Relaxed crystal structures

ReNi (Pmma), relaxed in r2SCAN:
{"group": "Pmma", "cell": {"a": 4.214, "b": 2.608, "c": 4.549}, "sites": [["Ni", "2e", 0.25, 0, 0.3504], ["Re", "2f", 0.25, 0.5, 0.8353]]}

TaWNi3Ir3 (P-6m2), relaxed in r2SCAN:
{"group": "P-6m2", "cell": {"a": 5.406, "c": 4.249}, "sites": [["Ta", "1c", "1/3", "2/3", 0], ["W", "1f", "2/3", "1/3", 0.5], ["Ni", "3j", 0.8291, 0.1709, 0], ["Ir", "3k", 0.1609, 0.8391, 0.5]]}

TaWNi3Ir3 (Pm), relaxed in r2SCAN:
{"group": "Pm", "cell": {"a": 5.323, "b": 4.316, "c": 5.387, "beta": 120.24}, "sites": [["Ta", "1a", 0.3333, 0, 0.6667], ["Ir", "1a", 0.825, 0, 0.1546], ["Ni", "1a", 0.8222, 0, 0.6571], ["Ni", "1a", 0.3305, 0, 0.1644], ["W", "1b", 0.6715, 0.5, 0.3359], ["Ir", "1b", 0.1585, 0.5, 0.8292], ["Ir", "1b", 0.1765, 0.5, 0.3204], ["Ni", "1b", 0.6734, 0.5, 0.8288]]}

Ta2Ni3Ir2Pt (Amm2), relaxed in r2SCAN:
{"group": "Amm2", "cell": {"a": 4.359, "b": 5.505, "c": 9.15}, "sites": [["Ta", "2a", 0, 0, 0.3333], ["Pt", "2a", 0, 0, 0.8307], ["Ni", "4d", 0, 0.2352, 0.0838], ["Ta", "2b", 0.5, 0, 0.6547], ["Ni", "2b", 0.5, 0, 0.1629], ["Ir", "4e", 0.5, 0.2446, 0.9196]]}

Ta3Ni4Ir3Pt2 (C2/m), relaxed in r2SCAN:
{"group": "C2/m", "cell": {"a": 9.326, "b": 5.47, "c": 7.262, "beta": 116}, "sites": [["Ta", "2a", 0, 0, 0], ["Ta", "4i", 0.2155, 0, 0.6611], ["Ir", "2b", 0, 0.5, 0], ["Ir", "4e", 0.25, 0.25, 0], ["Pt", "4i", 0.7119, 0, 0.6546], ["Ni", "8j", 0.4741, 0.2492, 0.6661]]}

Ta3Ni4Ir3Pt2 (P-1), relaxed in r2SCAN:
{"group": "P-1", "cell": {"a": 5.443, "b": 5.43, "c": 7.286, "alpha": 67.95, "beta": 112.11, "gamma": 120.96}, "sites": [["Ta", "1a", 0, 0, 0], ["Ta", "2i", 0.228, 0.7751, 0.6634], ["Ir", "1e", 0.5, 0.5, 0], ["Ni", "1d", 0.5, 0, 0], ["Ni", "1c", 0, 0.5, 0], ["Ir", "2i", 0.7217, 0.2737, 0.6719], ["Ni", "2i", 0.7254, 0.7655, 0.6734], ["Pt", "2i", 0.2302, 0.2664, 0.667]]}

Ta2Ni3Ir2Pt (Pm), relaxed in r2SCAN:
{"group": "Pm", "cell": {"a": 5.352, "b": 4.338, "c": 5.436, "beta": 119.93}, "sites": [["Ta", "1a", 0.3333, 0, 0.6667], ["Pt", "1a", 0.8251, 0, 0.1536], ["Ni", "1a", 0.8329, 0, 0.6733], ["Ni", "1a", 0.3283, 0, 0.1644], ["Ta", "1b", 0.6755, 0.5, 0.3493], ["Ir", "1b", 0.1642, 0.5, 0.8395], ["Ir", "1b", 0.179, 0.5, 0.3293], ["Ni", "1b", 0.6743, 0.5, 0.8324]]}

Ta2Ni3Ir2Pt (P21/m), relaxed in r2SCAN:
{"group": "P2_1/m", "cell": {"a": 10.682, "b": 4.34, "c": 5.432, "beta": 119.83}, "sites": [["Ta", "2e", 0.1652, 0.25, 0.6647], ["Ta", "2e", 0.6678, 0.25, 0.6614], ["Ni", "2e", 0.1629, 0.25, 0.1715], ["Ni", "2e", 0.6657, 0.25, 0.1648], ["Pt", "2e", 0.9198, 0.25, 0.1611], ["Ni", "2e", 0.9138, 0.25, 0.6666], ["Ir", "2e", 0.4116, 0.25, 0.1549], ["Ir", "2e", 0.4124, 0.25, 0.673]]}
